Relaxed structures from a DFT study of an O vacancy holding one H in amorphous In-Zn oxide (In:Zn = 1:3)

They can include metastable forms and reference structures, such as a clean host or a free molecule. Learned potentials proposed many of the starting structures, and made any amorphous part.

A periodic cell (HIn18O80Zn54, charge +1), relaxed in r2SCAN:
153
Lattice="12.3963 0 0 0 12.3963 0 0 0 12.3963" pbc="T T T"
In 10.063 6.806 0.07
O 11.08 8.695 0.131
Zn 5.46 2.115 0.19
O 10.396 2.134 0.247
O 2.606 4.564 0.197
O 1.792 7.292 0.219
O 1.555 1.5 0.36
Zn 7.229 4.496 0.37
Zn 5.225 11.27 0.448
O 9.069 5.052 0.587
Zn 7.167 8.776 0.722
Zn 0.642 5.772 1.036
Zn 3.345 8.249 0.978
Zn 8.661 2.204 1.15
O 1.2 10.24 1.102
Zn 12.228 2.054 1.209
O 4.706 6.747 1.199
O 4.671 0.671 1.314
O 5.673 3.792 1.367
Zn 12.183 11.522 1.366
O 8.707 8.044 1.538
O 6.58 10.377 1.598
Zn 2.769 0.925 1.792
O 12.07 3.895 1.801
In 3.819 4.835 1.818
In 8.471 11.13 1.909
O 11.39 6.638 1.999
Zn 10.568 8.868 2.032
O 7.964 0.683 2.171
In 10.21 4.662 2.338
O 10.489 10.854 2.293
O 12.114 0.656 2.644
Zn 5.997 0.595 2.715
O 1.918 5.541 2.683
O 8.579 3.383 2.782
O 3.525 8.717 2.834
Zn 2.009 9.964 2.902
O 6.818 6.049 3.091
O 2.288 2.384 3.158
O 2.318 11.93 3.24
Zn 0.986 3.918 3.256
In 5.174 7.409 3.345
In 6.473 4.022 3.47
In 8.385 7.308 3.617
Zn 8.436 1.729 3.839
O 4.42 4.445 3.832
Zn 10.814 12.098 3.818
O 10.122 8.509 3.902
O 6.494 2 4.016
O 0.961 8.524 3.997
O 9.92 5.672 4.126
In 2.471 6.94 4.2
In 11.681 7.038 4.156
O 5.588 11.805 4.226
In 1.06 1.016 4.264
O 6.688 8.503 4.352
Zn 3.605 2.873 4.506
O 8.559 11.049 4.649
Zn 3.71 11.678 4.582
Zn 6.685 10.374 4.721
O 9.933 1.117 4.83
O 0.09 2.989 4.819
O 0.791 5.97 5.259
O 11.852 11.012 5.278
O 3.981 1.201 5.439
Zn 8.582 4.996 5.511
In 10.094 9.852 5.53
Zn 5.902 0.904 5.562
O 2.88 10.296 5.61
Zn 10.842 2.552 5.809
O 6.637 4.204 5.763
O 8.304 6.838 5.781
In 0.93 9.508 5.92
H 4.459 6.825 6.034
Zn 8.73 0.079 6.071
Zn 0.985 4.16 6.086
O 11.535 8.081 6.212
O 1.193 0.745 6.318
O 2.962 3.656 6.397
O 9.345 3.632 6.525
Zn 4.9 4.385 6.475
In 6.98 8.127 6.681
O 5.875 9.942 6.686
O 4.925 7.206 6.811
O 7.266 1.008 6.865
Zn 9.859 7.297 6.875
In 3.884 9.103 6.923
Zn 7.549 2.919 7.03
O 8.904 9.067 7.088
Zn 12.236 12.001 7.119
In 2.973 1.396 7.223
Zn 0.414 6.686 7.167
O 2.031 8.008 7.199
O 10.064 11.723 7.316
O 11.136 2.293 7.775
O 0.202 4.751 7.827
O 1.011 10.488 7.923
Zn 10.567 4.223 8.09
O 9.866 6.102 8.328
O 4.215 0.048 8.353
Zn 2.624 4.269 8.351
O 4.563 4.726 8.373
Zn 5.683 11.03 8.358
Zn 9.117 10.452 8.461
Zn 10.326 0.768 8.652
O 6.902 7.194 8.669
Zn 0.33 2.26 8.803
Zn 5.031 6.547 8.815
O 2.256 2.365 8.905
O 7.153 3.598 8.863
O 4.066 9.77 8.94
Zn 2.623 11.196 8.921
Zn 1.435 8.609 8.975
O 0.002 7.297 9.083
O 12.165 0.199 9.176
O 7.356 10.429 9.319
Zn 10.591 7.743 9.498
In 8.19 5.621 9.563
Zn 12.222 10.704 9.648
O 10.503 9.742 9.671
Zn 5.436 3.847 9.902
Zn 0.196 5.544 9.896
O 9.697 4.004 10.025
O 2.008 4.92 10.03
Zn 7.521 8.559 9.994
O 9.004 0.648 10.063
Zn 4.256 0.669 10.274
In 8.253 2.545 10.256
O 4.148 7.095 10.442
O 1.198 9.617 10.597
O 2.457 12.213 10.609
O 0.164 2.648 10.745
O 9.029 7.355 10.655
Zn 4.515 9.044 10.682
Zn 7.515 11.723 10.806
O 4.381 2.558 10.941
O 6.564 5.206 11.001
Zn 0.647 0.64 11.06
In 2.233 3.047 11.232
O 5.747 12.235 11.205
Zn 2.701 6.148 11.335
Zn 11.027 3.718 11.508
O 6.31 8.456 11.49
Zn 10.32 10.156 11.564
O 11.731 5.567 11.678
Zn 10.089 0.453 11.751
Zn 5.56 6.645 11.836
Zn 2.262 10.8 11.911
O 11.693 11.766 11.855
O 7.373 2.509 12.102
O 8.853 11.256 12.174
Zn 0.584 8.711 12.258
O 3.917 9.867 12.327

A periodic cell (HIn18O80Zn54, charge +1), relaxed in HSE06:
153
Lattice="12.3963 0 0 0 12.3963 0 0 0 12.3963" pbc="T T T"
In 10.062 6.802 0.07
O 11.073 8.682 0.141
O 10.397 2.133 0.239
Zn 5.448 2.156 0.197
O 2.678 4.552 0.194
O 1.799 7.293 0.222
O 1.554 1.511 0.372
Zn 7.24 4.506 0.368
Zn 5.226 11.281 0.41
O 9.079 5.063 0.605
Zn 7.144 8.77 0.748
Zn 3.364 8.248 0.985
Zn 8.666 2.222 1.149
Zn 0.629 5.813 1.062
O 1.194 10.237 1.107
Zn 12.218 2.049 1.23
O 4.728 6.753 1.212
O 4.684 0.681 1.299
O 5.683 3.815 1.367
Zn 12.171 11.508 1.373
O 8.689 8.021 1.545
O 6.604 10.414 1.563
Zn 2.779 0.929 1.799
O 12.043 3.89 1.821
In 3.836 4.864 1.828
In 8.484 11.163 1.813
O 11.384 6.645 2.021
Zn 10.533 8.852 2.04
O 7.982 0.687 2.161
O 10.458 10.843 2.287
In 10.202 4.677 2.353
Zn 6.008 0.569 2.708
O 12.1 0.636 2.661
O 1.921 5.537 2.672
O 8.58 3.395 2.781
O 3.539 8.736 2.828
Zn 2.021 9.962 2.901
O 6.793 6.045 3.14
O 2.269 2.373 3.165
O 2.319 11.937 3.247
Zn 0.978 3.917 3.251
In 5.144 7.4 3.401
In 6.457 4.016 3.463
In 8.361 7.306 3.624
Zn 8.436 1.738 3.828
O 4.414 4.415 3.815
Zn 10.784 12.081 3.828
O 10.102 8.493 3.913
O 6.493 1.999 3.987
O 0.96 8.513 4.007
O 9.902 5.684 4.126
In 2.457 6.933 4.194
In 11.669 7.039 4.167
O 5.588 11.799 4.228
In 1.051 1.015 4.256
O 6.678 8.507 4.342
Zn 3.583 2.864 4.507
Zn 3.708 11.677 4.592
Zn 6.703 10.378 4.721
O 8.572 11.045 4.705
O 9.923 1.121 4.831
O 0.095 2.985 4.827
O 0.784 5.963 5.234
O 11.831 10.974 5.286
Zn 5.909 0.917 5.54
O 3.984 1.202 5.451
Zn 8.546 4.993 5.495
In 10.085 9.825 5.529
O 2.874 10.287 5.616
Zn 10.837 2.555 5.808
O 6.625 4.181 5.757
O 8.273 6.838 5.783
In 0.93 9.499 5.914
H 4.465 6.838 6.037
Zn 8.744 0.079 6.094
Zn 0.987 4.163 6.088
O 11.527 8.054 6.207
O 1.194 0.722 6.295
O 2.964 3.659 6.393
O 9.35 3.655 6.524
Zn 4.892 4.388 6.475
In 6.978 8.133 6.693
O 5.866 9.924 6.693
O 7.27 1.026 6.846
O 4.918 7.217 6.816
Zn 9.84 7.275 6.855
In 3.876 9.1 6.917
Zn 7.563 2.927 7.04
O 8.91 9.054 7.086
Zn 12.233 11.988 7.113
In 2.958 1.378 7.21
Zn 0.413 6.684 7.161
O 2.024 8.014 7.183
O 10.078 11.735 7.341
O 11.143 2.308 7.776
O 0.209 4.761 7.823
O 1.005 10.482 7.92
Zn 10.569 4.236 8.082
O 4.192 0.037 8.341
O 9.861 6.114 8.335
Zn 2.642 4.247 8.367
O 4.572 4.724 8.376
Zn 5.67 11.01 8.364
Zn 9.136 10.438 8.453
Zn 10.339 0.784 8.651
O 6.908 7.192 8.67
Zn 0.332 2.261 8.815
Zn 5.039 6.543 8.815
O 2.26 2.349 8.881
O 7.174 3.605 8.878
O 4.052 9.753 8.93
Zn 2.622 11.193 8.928
Zn 1.418 8.612 8.962
O 0.006 7.291 9.088
O 12.172 0.208 9.183
O 7.368 10.418 9.303
Zn 10.594 7.741 9.496
In 8.199 5.632 9.568
Zn 12.226 10.712 9.642
O 10.514 9.737 9.671
Zn 5.45 3.849 9.902
Zn 0.216 5.552 9.906
O 9.705 4.024 10.038
O 2.014 4.904 10.045
Zn 7.521 8.554 10.004
O 9.004 0.693 10.053
Zn 4.249 0.673 10.261
In 8.27 2.579 10.276
O 4.152 7.086 10.444
O 1.19 9.613 10.595
O 2.455 12.206 10.618
O 9.037 7.348 10.664
Zn 4.514 9.034 10.679
O 0.186 2.657 10.754
Zn 7.525 11.742 10.758
O 4.377 2.558 10.933
O 6.58 5.214 11.001
Zn 0.663 0.645 11.068
O 5.743 12.202 11.149
In 2.238 3.054 11.255
Zn 2.714 6.135 11.351
Zn 11.042 3.727 11.518
O 6.314 8.455 11.497
Zn 10.345 10.151 11.561
Zn 10.11 0.464 11.715
O 11.736 5.579 11.691
Zn 5.561 6.649 11.832
Zn 2.258 10.778 11.906
O 11.7 11.77 11.859
O 7.376 2.519 12.101
O 8.871 11.268 12.12
Zn 0.584 8.71 12.264
O 3.917 9.865 12.316

A periodic cell (HIn18O80Zn54, charge +1), relaxed in r2SCAN:
153
Lattice="12.3963 0 0 0 12.3963 0 0 0 12.3963" pbc="T T T"
O 2.653 4.554 0.163
In 10.071 6.829 0.185
O 11.11 8.728 0.192
O 1.517 1.501 0.313
O 10.316 2.144 0.344
Zn 5.33 2.249 0.261
O 1.785 7.267 0.265
Zn 7.194 4.528 0.412
Zn 5.243 11.255 0.443
O 9.044 5.032 0.625
Zn 7.255 8.88 0.663
Zn 0.572 5.713 0.991
Zn 3.334 8.26 0.979
O 4.737 6.809 1.087
O 1.257 10.219 1.141
O 4.612 0.667 1.209
Zn 12.217 2.022 1.206
Zn 8.578 2.153 1.273
O 5.572 3.921 1.439
Zn 12.259 11.539 1.381
O 8.743 8.119 1.554
O 6.588 10.397 1.621
Zn 2.722 0.896 1.753
In 3.76 4.978 1.807
O 12.026 3.814 1.879
O 11.368 6.562 2.001
Zn 10.571 9.004 2.047
In 8.43 11.189 2.173
O 10.513 10.96 2.334
In 10.175 4.603 2.357
O 7.857 0.758 2.455
O 1.811 5.457 2.593
Zn 5.869 0.633 2.668
O 12.295 0.659 2.68
O 8.5 3.347 2.935
O 6.997 6.04 2.865
O 3.476 8.439 2.962
Zn 2.011 9.921 2.969
O 2.397 2.396 3.125
In 5.363 7.397 3.121
Zn 0.966 3.845 3.301
O 2.392 11.876 3.253
In 6.497 4.121 3.466
In 8.447 7.332 3.61
O 5.605 2.277 3.781
O 4.243 5.734 3.894
O 10.179 8.523 3.883
Zn 11.029 12.098 3.863
In 2.364 6.885 4.02
O 0.923 8.517 3.979
Zn 8.495 1.779 4.084
O 9.934 5.653 4.119
O 5.622 11.75 4.133
In 11.663 7.002 4.16
In 1.227 1.026 4.333
O 6.702 8.475 4.292
Zn 3.813 2.638 4.422
O 8.571 10.991 4.59
Zn 3.753 11.496 4.633
O 10.171 1.129 4.823
Zn 6.682 10.341 4.807
O 0.297 3.035 4.984
O 0.829 5.961 5.194
Zn 5.822 0.924 5.364
O 11.871 10.957 5.368
O 3.929 0.885 5.515
Zn 8.617 5.012 5.491
In 10.11 9.807 5.545
O 2.933 10.027 5.514
O 6.625 4.34 5.624
O 8.358 6.862 5.759
O 7.551 1.368 5.87
Zn 10.983 2.571 5.889
Zn 8.936 0.049 6.006
O 3.335 3.554 6.045
In 0.935 9.439 5.968
Zn 1.389 4.239 6.1
O 11.537 7.992 6.218
Zn 4.837 4.958 6.295
O 1.259 0.722 6.372
O 9.337 3.637 6.518
O 4.981 7.046 6.748
In 6.935 8.014 6.693
O 5.878 9.885 6.685
Zn 7.463 3.028 6.947
Zn 9.86 7.297 6.948
In 3.921 8.868 6.901
O 8.883 9.063 7.077
H 2.179 5.454 7.172
Zn 0.452 6.56 7.216
O 1.997 7.962 7.211
Zn 12.3 12.029 7.199
In 3.05 1.48 7.253
O 10.025 11.731 7.377
O 11.089 2.23 7.821
O 1.044 10.448 7.933
O 12.306 4.688 7.992
Zn 10.382 4.205 8.123
O 4.652 4.752 8.347
O 4.23 0.044 8.392
Zn 2.718 4.518 8.381
O 9.8 6.155 8.434
Zn 5.623 10.934 8.403
Zn 9.117 10.419 8.471
Zn 0.309 2.705 8.707
O 6.95 7.198 8.743
Zn 10.361 0.747 8.774
O 2.257 2.582 8.793
O 6.913 2.991 8.785
Zn 5.038 6.596 8.761
O 4.045 9.703 8.912
Zn 2.644 11.195 8.876
Zn 1.459 8.58 8.994
O 12.391 7.304 9.105
O 12.152 0.091 9.203
O 7.361 10.446 9.32
Zn 10.607 7.761 9.576
O 10.468 9.745 9.744
Zn 12.227 10.626 9.671
Zn 5.374 3.715 9.776
In 8.226 5.732 9.753
Zn 0.098 5.515 9.893
Zn 7.531 8.611 10.001
O 9.507 3.973 10.06
O 1.937 4.941 10.082
O 9.013 0.626 10.173
Zn 4.275 0.629 10.32
In 8.106 2.469 10.342
O 4.142 7.102 10.418
O 1.212 9.581 10.63
O 2.445 12.204 10.585
O 0.096 2.667 10.7
Zn 4.504 9.052 10.693
O 9.047 7.427 10.789
Zn 0.604 0.662 10.948
Zn 7.555 11.671 10.872
O 4.336 2.526 10.953
O 6.573 5.114 10.975
O 5.732 12.055 11.132
In 2.19 3.058 11.207
Zn 2.685 6.169 11.329
Zn 10.928 3.687 11.508
O 6.319 8.469 11.491
Zn 10.311 10.197 11.642
O 11.666 5.526 11.703
Zn 5.586 6.636 11.73
Zn 10.066 0.441 11.871
Zn 2.26 10.813 11.902
O 11.697 11.791 11.912
O 7.287 2.505 12.242
Zn 0.602 8.704 12.293
O 8.826 11.257 12.335
O 3.902 9.849 12.366

A periodic cell (HIn18O80Zn54, charge +1), relaxed in HSE06:
153
Lattice="12.3963 0 0 0 12.3963 0 0 0 12.3963" pbc="T T T"
O 2.899 4.52 0.086
Zn 5.317 2.278 0.249
In 10.047 6.834 0.202
O 11.11 8.713 0.2
O 1.524 1.528 0.325
O 10.313 2.14 0.338
O 1.789 7.256 0.253
Zn 7.199 4.522 0.399
Zn 5.245 11.264 0.427
O 9.038 5.048 0.661
Zn 7.244 8.886 0.683
Zn 0.515 5.79 1.013
Zn 3.344 8.258 0.971
O 4.776 6.836 1.101
O 1.254 10.21 1.143
O 4.627 0.679 1.202
Zn 12.206 2.02 1.218
Zn 8.575 2.164 1.269
Zn 12.252 11.525 1.38
O 5.605 3.923 1.461
O 8.731 8.107 1.567
O 6.611 10.43 1.612
Zn 2.738 0.912 1.761
In 3.805 5.006 1.799
O 11.987 3.811 1.9
O 11.343 6.59 2.035
Zn 10.569 8.972 2.066
In 8.448 11.21 2.128
O 10.503 10.936 2.336
O 7.87 0.756 2.448
In 10.16 4.614 2.379
O 1.819 5.435 2.51
Zn 5.874 0.62 2.67
O 12.288 0.643 2.684
O 8.509 3.339 2.942
O 6.976 6.033 2.927
O 3.459 8.433 2.952
Zn 2.01 9.925 2.973
O 2.395 2.391 3.139
In 5.346 7.391 3.148
Zn 0.964 3.845 3.277
O 2.389 11.883 3.261
In 6.519 4.099 3.465
In 8.427 7.334 3.62
O 5.613 2.271 3.779
O 4.196 5.754 3.86
In 2.324 6.877 3.943
O 10.158 8.506 3.907
Zn 11.027 12.078 3.869
O 0.905 8.509 3.979
Zn 8.51 1.761 4.081
O 9.912 5.661 4.127
O 5.608 11.748 4.14
In 11.641 6.995 4.195
In 1.219 1.035 4.318
O 6.691 8.482 4.266
Zn 3.823 2.626 4.426
O 8.578 10.995 4.598
Zn 3.736 11.509 4.656
O 10.185 1.126 4.825
Zn 6.687 10.342 4.791
O 0.307 3.028 4.977
O 0.839 5.936 5.128
Zn 5.83 0.921 5.353
O 11.853 10.911 5.374
O 3.937 0.896 5.536
Zn 8.585 5.021 5.492
In 10.09 9.799 5.536
O 2.924 10.014 5.518
O 6.621 4.325 5.619
O 8.328 6.874 5.766
O 7.559 1.363 5.87
Zn 10.991 2.575 5.899
Zn 8.948 0.048 6.004
O 3.354 3.569 6.032
Zn 1.442 4.241 6.037
In 0.932 9.411 5.966
O 11.546 7.934 6.226
O 1.258 0.694 6.34
Zn 4.848 4.947 6.322
O 9.34 3.661 6.522
In 6.931 8.024 6.712
O 5.873 9.871 6.678
O 4.987 7.059 6.755
Zn 7.482 3.016 6.947
Zn 9.842 7.291 6.939
In 3.912 8.859 6.892
O 8.893 9.067 7.071
In 3.022 1.456 7.249
H 2.138 5.442 7.178
Zn 0.452 6.535 7.235
O 1.994 7.955 7.202
Zn 12.303 12.011 7.193
O 10.03 11.744 7.384
O 11.088 2.249 7.829
O 1.036 10.43 7.926
O 12.273 4.711 8.048
Zn 10.364 4.223 8.134
O 4.206 0.031 8.377
Zn 2.705 4.51 8.401
O 4.638 4.762 8.361
Zn 5.615 10.921 8.393
O 9.779 6.182 8.45
Zn 9.131 10.422 8.464
Zn 0.3 2.754 8.722
O 6.956 7.207 8.748
Zn 10.376 0.755 8.768
O 2.248 2.576 8.762
O 6.918 2.974 8.785
Zn 5.047 6.599 8.764
O 4.041 9.689 8.897
Zn 2.638 11.181 8.883
Zn 1.447 8.579 8.982
O 12.389 7.314 9.131
O 12.16 0.088 9.197
O 7.37 10.447 9.303
Zn 10.602 7.77 9.586
Zn 12.224 10.628 9.668
Zn 5.375 3.7 9.762
In 8.231 5.756 9.772
O 10.464 9.749 9.754
Zn 0.097 5.535 9.925
Zn 7.529 8.621 10.007
O 9.495 3.994 10.079
O 1.92 4.924 10.108
O 9.012 0.656 10.165
Zn 4.274 0.61 10.306
In 8.111 2.488 10.338
O 4.15 7.111 10.419
O 1.211 9.584 10.625
O 2.439 12.199 10.589
O 0.114 2.674 10.717
Zn 4.507 9.057 10.69
O 9.046 7.431 10.81
Zn 7.564 11.683 10.845
Zn 0.612 0.67 10.94
O 4.339 2.497 10.924
O 6.588 5.13 10.973
O 5.732 12.026 11.103
In 2.205 3.058 11.223
Zn 2.718 6.145 11.335
Zn 10.931 3.69 11.521
O 6.327 8.484 11.496
O 11.651 5.538 11.738
Zn 5.592 6.654 11.723
Zn 10.324 10.192 11.655
Zn 10.075 0.446 11.846
Zn 2.256 10.801 11.899
O 11.702 11.797 11.911
O 7.291 2.51 12.227
Zn 0.605 8.703 12.284
O 8.837 11.269 12.317
O 3.901 9.851 12.361
